Relaxed surfaces of SrGa2Zn2N4 (P4/m)

Miller indices refer to the conventional cell with roughly a = 8.3 Å, c = 3.3 Å. A slab's termination, or an adsorbate's site, needn't be the most stable one. Unless it was free, the lattice is the bulk crystal's, which may come from another functional.

A (110) slab with H added as an adsorbate (16 Ga, 1 H, 32 N, 8 Sr and 16 Zn atoms, net moment 1 μB), relaxed in r2SCAN with the first 38 atoms held:
73
Lattice="6.5485 0 0 0 11.7232 0 0 0 27.1232" pbc="T T F"
Sr 1.661 0.354 6.694
Sr 6.515 6.04 6.884
N 1.566 8.105 7.359
N 4.955 8.088 7.404
N 0.075 2.102 7.517
N 3.227 2.065 7.557
Ga 3.268 8.964 7.6
Ga 6.526 9.125 7.639
Zn 4.911 2.997 7.717
Zn 1.668 3.178 7.858
N 3.23 10.665 8.421
N 0.044 10.774 8.45
N 4.959 4.87 8.594
N 1.591 4.971 8.632
Ga 3.325 0.948 9.085
Ga 6.507 0.989 9.068
Zn 1.665 7.132 9.155
Zn 4.878 7.136 9.182
Ga 3.292 4.932 9.596
Zn 4.9 10.499 9.572
Ga 6.532 4.891 9.732
Zn 1.646 10.493 9.662
N 1.642 0.903 10.174
N 4.918 0.915 10.202
N 3.27 6.897 10.313
N 6.544 6.884 10.306
Zn 1.658 2.684 11.013
Zn 4.894 2.706 11.037
N 0.01 3.842 11.318
N 3.269 3.89 11.261
N 4.919 9.57 11.334
Ga 3.282 8.504 11.389
Ga 6.539 8.479 11.401
N 1.628 9.549 11.383
Sr 3.275 0.006 12.342
Sr 1.639 5.86 12.286
Sr 4.913 5.863 12.337
Sr 0.001 11.718 12.281
N 4.905 2.171 13.247
Ga 0.009 3.219 13.227
Ga 3.268 3.247 13.211
N 1.648 2.159 13.299
N 3.283 7.87 13.302
N 6.542 7.812 13.357
Zn 1.618 9 13.594
Zn 4.934 9.014 13.63
N 6.539 4.811 14.326
N 3.275 4.851 14.297
N 1.649 10.784 14.436
N 4.912 10.782 14.491
Ga 3.263 6.814 14.889
Zn 4.918 1.312 15.008
Ga 6.539 6.736 15.013
Zn 1.662 1.321 15.104
Zn 1.632 4.516 15.43
Zn 4.908 4.493 15.445
Ga 0.059 10.816 15.535
Ga 3.24 10.827 15.553
N 1.674 6.83 16.003
N 4.851 6.829 16.008
N 3.336 0.957 16.181
N 6.53 1.089 16.206
Zn 1.497 8.606 16.795
Zn 4.997 8.578 16.832
Ga 0.008 2.816 17.057
N 3.26 9.589 17.095
N 6.514 9.732 17.12
N 1.709 3.621 17.202
N 4.839 3.608 17.229
Ga 3.247 2.455 17.358
Sr 3.268 5.586 17.761
H 2.921 10.109 17.908
Sr 5.131 11.605 17.951

A (110) slab with H added as an adsorbate (16 Ga, 1 H, 32 N, 8 Sr and 16 Zn atoms, net moment 1 μB), relaxed in r2SCAN with the first 38 atoms held:
73
Lattice="6.5485 0 0 0 11.7232 0 0 0 27.1232" pbc="T T F"
Sr 1.661 0.354 6.694
Sr 6.515 6.04 6.884
N 1.566 8.105 7.359
N 4.955 8.088 7.404
N 0.075 2.102 7.517
N 3.227 2.065 7.557
Ga 3.268 8.964 7.6
Ga 6.526 9.125 7.639
Zn 4.911 2.997 7.717
Zn 1.668 3.178 7.858
N 3.23 10.665 8.421
N 0.044 10.774 8.45
N 4.959 4.87 8.594
N 1.591 4.971 8.632
Ga 3.325 0.948 9.085
Ga 6.507 0.989 9.068
Zn 1.665 7.132 9.155
Zn 4.878 7.136 9.182
Ga 3.292 4.932 9.596
Zn 4.9 10.499 9.572
Ga 6.532 4.891 9.732
Zn 1.646 10.493 9.662
N 1.642 0.903 10.174
N 4.918 0.915 10.202
N 3.27 6.897 10.313
N 6.544 6.884 10.306
Zn 1.658 2.684 11.013
Zn 4.894 2.706 11.037
N 0.01 3.842 11.318
N 3.269 3.89 11.261
N 4.919 9.57 11.334
Ga 3.282 8.504 11.389
Ga 6.539 8.479 11.401
N 1.628 9.549 11.383
Sr 3.275 0.006 12.342
Sr 1.639 5.86 12.286
Sr 4.913 5.863 12.337
Sr 0.001 11.718 12.281
N 4.902 2.17 13.247
Ga 0.005 3.222 13.224
Ga 3.266 3.246 13.213
N 1.641 2.16 13.297
N 3.284 7.874 13.301
N 6.544 7.81 13.355
Zn 1.613 9.002 13.596
Zn 4.938 9.016 13.634
N 3.276 4.845 14.302
N 6.54 4.819 14.314
N 1.622 10.784 14.44
N 4.926 10.781 14.498
Ga 3.28 6.804 14.879
Zn 4.886 1.317 15.011
Ga 0.009 6.747 15.018
Zn 1.634 1.327 15.101
Zn 1.622 4.507 15.423
Zn 4.922 4.499 15.445
Ga 3.219 10.781 15.547
Ga 0.039 10.892 15.552
N 1.691 6.829 15.997
N 4.876 6.821 16.001
N 3.293 0.972 16.153
N 6.487 1.061 16.234
Zn 1.748 8.615 16.778
Zn 4.873 8.576 16.823
Ga 6.524 2.781 17.079
N 0.018 9.64 17.063
N 3.316 9.683 17.146
N 1.666 3.622 17.196
N 4.82 3.608 17.22
Ga 3.212 2.478 17.34
Sr 3.258 5.576 17.753
H 0.364 10.102 17.906
Sr 4.672 11.557 17.972

A (110) slab with H added as an adsorbate (16 Ga, 1 H, 32 N, 8 Sr and 16 Zn atoms, net moment 0.1 μB), relaxed in r2SCAN with the first 38 atoms held:
73
Lattice="6.5485 0 0 0 11.7232 0 0 0 27.1232" pbc="T T F"
Sr 1.661 0.354 6.694
Sr 6.515 6.04 6.884
N 1.566 8.105 7.359
N 4.955 8.088 7.404
N 0.075 2.102 7.517
N 3.227 2.065 7.557
Ga 3.268 8.964 7.6
Ga 6.526 9.125 7.639
Zn 4.911 2.997 7.717
Zn 1.668 3.178 7.858
N 3.23 10.665 8.421
N 0.044 10.774 8.45
N 4.959 4.87 8.594
N 1.591 4.971 8.632
Ga 3.325 0.948 9.085
Ga 6.507 0.989 9.068
Zn 1.665 7.132 9.155
Zn 4.878 7.136 9.182
Ga 3.292 4.932 9.596
Zn 4.9 10.499 9.572
Ga 6.532 4.891 9.732
Zn 1.646 10.493 9.662
N 1.642 0.903 10.174
N 4.918 0.915 10.202
N 3.27 6.897 10.313
N 6.544 6.884 10.306
Zn 1.658 2.684 11.013
Zn 4.894 2.706 11.037
N 0.01 3.842 11.318
N 3.269 3.89 11.261
N 4.919 9.57 11.334
Ga 3.282 8.504 11.389
Ga 6.539 8.479 11.401
N 1.628 9.549 11.383
Sr 3.275 0.006 12.342
Sr 1.639 5.86 12.286
Sr 4.913 5.863 12.337
Sr 0.001 11.718 12.281
N 4.905 2.182 13.223
Ga 0.009 3.226 13.232
Ga 3.266 3.25 13.22
N 1.644 2.161 13.276
N 3.283 7.879 13.303
N 6.544 7.818 13.356
Zn 1.614 9.013 13.61
Zn 4.937 9.029 13.628
N 0.006 4.817 14.32
N 3.268 4.85 14.295
N 1.628 10.803 14.418
N 4.92 10.816 14.427
Ga 3.256 6.814 14.891
Zn 4.9 1.305 14.974
Ga 0.021 6.745 15.023
Zn 1.649 1.305 15.077
Zn 1.633 4.486 15.445
Zn 4.92 4.519 15.462
Ga 0.034 10.833 15.549
Ga 3.237 10.787 15.536
N 4.864 6.77 15.988
N 1.685 6.862 16.026
N 3.321 0.972 16.114
N 6.499 1.076 16.182
Zn 4.943 8.545 16.749
Zn 1.621 8.703 16.851
Ga 6.537 2.784 17.06
N 3.338 9.625 17.066
N 6.489 9.676 17.066
N 1.703 3.58 17.203
N 4.829 3.596 17.211
Ga 3.255 2.414 17.384
Sr 3.255 5.575 17.748
Sr 4.835 11.442 17.981
H 3.414 1.703 18.874

A (110) slab (16 Ga, 32 N, 8 Sr and 16 Zn atoms), relaxed in r2SCAN with the first 38 atoms held:
72
Lattice="6.5485 0 0 0 11.7232 0 0 0 27.1232" pbc="T T F"
Sr 1.661 0.354 6.694
Sr 6.515 6.04 6.884
N 1.566 8.105 7.359
N 4.955 8.088 7.404
N 0.075 2.102 7.517
N 3.227 2.065 7.557
Ga 3.268 8.964 7.6
Ga 6.526 9.125 7.639
Zn 4.911 2.997 7.717
Zn 1.668 3.178 7.858
N 3.23 10.665 8.421
N 0.044 10.774 8.45
N 4.959 4.87 8.594
N 1.591 4.971 8.632
Ga 3.325 0.948 9.085
Ga 6.507 0.989 9.068
Zn 1.665 7.132 9.155
Zn 4.878 7.136 9.182
Ga 3.292 4.932 9.596
Zn 4.9 10.499 9.572
Ga 6.532 4.891 9.732
Zn 1.646 10.493 9.662
N 1.642 0.903 10.174
N 4.918 0.915 10.202
N 3.27 6.897 10.313
N 6.544 6.884 10.306
Zn 1.658 2.684 11.013
Zn 4.894 2.706 11.037
N 0.01 3.842 11.318
N 3.269 3.89 11.261
N 4.919 9.57 11.334
Ga 3.282 8.504 11.389
Ga 6.539 8.479 11.401
N 1.628 9.549 11.383
Sr 3.275 0.006 12.342
Sr 1.639 5.86 12.286
Sr 4.913 5.863 12.337
Sr 0.001 11.718 12.281
N 4.903 2.175 13.24
Ga 0.008 3.22 13.233
Ga 3.265 3.245 13.221
N 1.644 2.154 13.288
N 3.285 7.882 13.304
N 6.543 7.835 13.362
Zn 1.621 9.018 13.585
Zn 4.932 9.041 13.609
N 3.27 4.84 14.315
N 6.545 4.829 14.308
N 1.644 10.808 14.42
N 4.916 10.821 14.448
Ga 3.258 6.833 14.89
Zn 1.624 1.222 15.048
Zn 4.922 1.228 14.958
Ga 0.018 6.794 15.026
Zn 1.604 4.59 15.438
Zn 4.94 4.594 15.465
Ga 0.051 10.774 15.537
Ga 3.233 10.735 15.556
N 4.866 6.753 15.99
N 1.684 6.855 16.028
N 3.318 0.948 16.169
N 6.505 1.057 16.201
Zn 4.942 8.546 16.765
Zn 1.638 8.726 16.905
Ga 3.252 2.598 16.979
Ga 6.543 2.758 17.02
N 3.349 9.623 17.108
N 6.501 9.658 17.065
N 1.682 3.635 17.215
N 4.841 3.616 17.259
Sr 3.242 5.686 17.736
Sr 4.938 11.369 17.928

A (110) slab (16 Ga, 32 N, 8 Sr and 16 Zn atoms), relaxed in HSE06+D4 with the first 38 atoms held:
72
Lattice="6.5485 0 0 0 11.7232 0 0 0 27.1232" pbc="T T F"
Sr 1.661 0.354 6.694
Sr 6.515 6.04 6.884
N 1.566 8.105 7.359
N 4.955 8.088 7.404
N 0.075 2.102 7.517
N 3.227 2.065 7.557
Ga 3.268 8.964 7.6
Ga 6.526 9.125 7.639
Zn 4.911 2.997 7.717
Zn 1.668 3.178 7.858
N 3.23 10.665 8.421
N 0.044 10.774 8.45
N 4.959 4.87 8.594
N 1.591 4.971 8.632
Ga 3.325 0.948 9.085
Ga 6.507 0.989 9.068
Zn 1.665 7.132 9.155
Zn 4.878 7.136 9.182
Ga 3.292 4.932 9.596
Zn 4.9 10.499 9.572
Ga 6.532 4.891 9.732
Zn 1.646 10.493 9.662
N 1.642 0.903 10.174
N 4.918 0.915 10.202
N 3.27 6.897 10.313
N 6.544 6.884 10.306
Zn 1.658 2.684 11.013
Zn 4.894 2.706 11.037
N 0.01 3.842 11.318
N 3.269 3.89 11.261
N 4.919 9.57 11.334
Ga 3.282 8.504 11.389
Ga 6.539 8.479 11.401
N 1.628 9.549 11.383
Sr 3.275 0.006 12.342
Sr 1.639 5.86 12.286
Sr 4.913 5.863 12.337
Sr 0.001 11.718 12.281
N 4.902 2.194 13.222
Ga 0.008 3.225 13.207
Ga 3.265 3.252 13.194
N 1.645 2.172 13.273
N 6.543 7.836 13.344
N 3.285 7.885 13.286
Zn 1.62 9.019 13.549
Zn 4.932 9.043 13.567
N 6.545 4.844 14.259
N 3.269 4.855 14.268
N 1.643 10.818 14.368
N 4.918 10.83 14.394
Zn 4.921 1.222 14.916
Ga 3.258 6.835 14.853
Zn 1.626 1.216 15.009
Ga 0.018 6.793 14.989
Zn 1.603 4.6 15.376
Zn 4.94 4.604 15.403
Ga 3.233 10.742 15.491
Ga 0.05 10.782 15.474
N 4.863 6.747 15.944
N 1.686 6.848 15.984
N 3.32 0.94 16.124
N 6.503 1.051 16.154
Zn 4.94 8.546 16.697
Zn 1.636 8.729 16.839
Ga 3.255 2.599 16.894
Ga 6.542 2.758 16.941
N 3.35 9.625 17.025
N 6.498 9.66 16.986
N 1.682 3.621 17.131
N 4.841 3.605 17.179
Sr 3.243 5.658 17.654
Sr 4.933 11.357 17.837

A (110) slab with H added as an adsorbate (16 Ga, 1 H, 32 N, 8 Sr and 16 Zn atoms, net moment 1 μB), relaxed in HSE06+D4 with the first 38 atoms held:
73
Lattice="6.5485 0 0 0 11.7232 0 0 0 27.1232" pbc="T T F"
Sr 1.661 0.354 6.694
Sr 6.515 6.04 6.884
N 1.566 8.105 7.359
N 4.955 8.088 7.404
N 0.075 2.102 7.517
N 3.227 2.065 7.557
Ga 3.268 8.964 7.6
Ga 6.526 9.125 7.639
Zn 4.911 2.997 7.717
Zn 1.668 3.178 7.858
N 3.23 10.665 8.421
N 0.044 10.774 8.45
N 4.959 4.87 8.594
N 1.591 4.971 8.632
Ga 3.325 0.948 9.085
Ga 6.507 0.989 9.068
Zn 1.665 7.132 9.155
Zn 4.878 7.136 9.182
Ga 3.292 4.932 9.596
Zn 4.9 10.499 9.572
Ga 6.532 4.891 9.732
Zn 1.646 10.493 9.662
N 1.642 0.903 10.174
N 4.918 0.915 10.202
N 3.27 6.897 10.313
N 6.544 6.884 10.306
Zn 1.658 2.684 11.013
Zn 4.894 2.706 11.037
N 0.01 3.842 11.318
N 3.269 3.89 11.261
N 4.919 9.57 11.334
Ga 3.282 8.504 11.389
Ga 6.539 8.479 11.401
N 1.628 9.549 11.383
Sr 3.275 0.006 12.342
Sr 1.639 5.86 12.286
Sr 4.913 5.863 12.337
Sr 0.001 11.718 12.281
N 4.905 2.191 13.228
Ga 0.01 3.225 13.201
Ga 3.267 3.254 13.184
N 1.649 2.177 13.282
N 6.542 7.816 13.338
N 3.282 7.876 13.283
Zn 1.618 9.005 13.554
Zn 4.933 9.019 13.584
N 3.274 4.869 14.244
N 6.541 4.83 14.272
N 1.648 10.795 14.384
N 4.912 10.792 14.436
Ga 3.261 6.816 14.851
Zn 4.918 1.3 14.961
Ga 6.54 6.739 14.976
Zn 1.664 1.309 15.062
Zn 1.633 4.529 15.363
Zn 4.909 4.51 15.374
Ga 0.058 10.819 15.474
Ga 3.24 10.827 15.49
N 1.674 6.827 15.958
N 4.849 6.821 15.959
N 3.34 0.941 16.129
N 6.53 1.078 16.156
Zn 1.5 8.612 16.738
Zn 4.987 8.58 16.76
Ga 0.009 2.813 16.97
N 3.258 9.595 17.02
N 6.507 9.728 17.04
N 1.712 3.6 17.113
N 4.843 3.597 17.137
Ga 3.256 2.452 17.268
Sr 3.27 5.553 17.678
H 2.931 10.118 17.832
Sr 5.13 11.6 17.87

A (110) slab with H added as an adsorbate (16 Ga, 1 H, 32 N, 8 Sr and 16 Zn atoms, net moment 1 μB), relaxed in HSE06+D4 with the first 38 atoms held:
73
Lattice="6.5485 0 0 0 11.7232 0 0 0 27.1232" pbc="T T F"
Sr 1.661 0.354 6.694
Sr 6.515 6.04 6.884
N 1.566 8.105 7.359
N 4.955 8.088 7.404
N 0.075 2.102 7.517
N 3.227 2.065 7.557
Ga 3.268 8.964 7.6
Ga 6.526 9.125 7.639
Zn 4.911 2.997 7.717
Zn 1.668 3.178 7.858
N 3.23 10.665 8.421
N 0.044 10.774 8.45
N 4.959 4.87 8.594
N 1.591 4.971 8.632
Ga 3.325 0.948 9.085
Ga 6.507 0.989 9.068
Zn 1.665 7.132 9.155
Zn 4.878 7.136 9.182
Ga 3.292 4.932 9.596
Zn 4.9 10.499 9.572
Ga 6.532 4.891 9.732
Zn 1.646 10.493 9.662
N 1.642 0.903 10.174
N 4.918 0.915 10.202
N 3.27 6.897 10.313
N 6.544 6.884 10.306
Zn 1.658 2.684 11.013
Zn 4.894 2.706 11.037
N 0.01 3.842 11.318
N 3.269 3.89 11.261
N 4.919 9.57 11.334
Ga 3.282 8.504 11.389
Ga 6.539 8.479 11.401
N 1.628 9.549 11.383
Sr 3.275 0.006 12.342
Sr 1.639 5.86 12.286
Sr 4.913 5.863 12.337
Sr 0.001 11.718 12.281
N 4.901 2.188 13.231
Ga 0.005 3.226 13.2
Ga 3.265 3.252 13.185
N 1.641 2.177 13.281
N 6.544 7.813 13.338
N 3.283 7.878 13.283
Zn 1.613 9.005 13.553
Zn 4.938 9.018 13.588
N 3.275 4.862 14.247
N 6.543 4.835 14.262
N 1.619 10.792 14.391
N 4.927 10.788 14.443
Ga 3.279 6.805 14.84
Zn 4.888 1.302 14.967
Ga 0.01 6.744 14.978
Zn 1.632 1.31 15.058
Zn 1.623 4.522 15.358
Zn 4.922 4.518 15.376
Ga 3.22 10.777 15.479
Ga 0.036 10.893 15.496
N 1.693 6.823 15.952
N 4.874 6.812 15.952
N 3.293 0.954 16.101
N 6.485 1.045 16.19
Zn 1.742 8.619 16.714
Zn 4.88 8.575 16.751
Ga 6.524 2.771 17
N 0.018 9.638 16.992
N 1.668 3.601 17.109
N 4.824 3.597 17.131
N 3.321 9.679 17.059
Ga 3.221 2.481 17.237
Sr 3.259 5.55 17.668
H 0.356 10.098 17.835
Sr 4.653 11.547 17.891
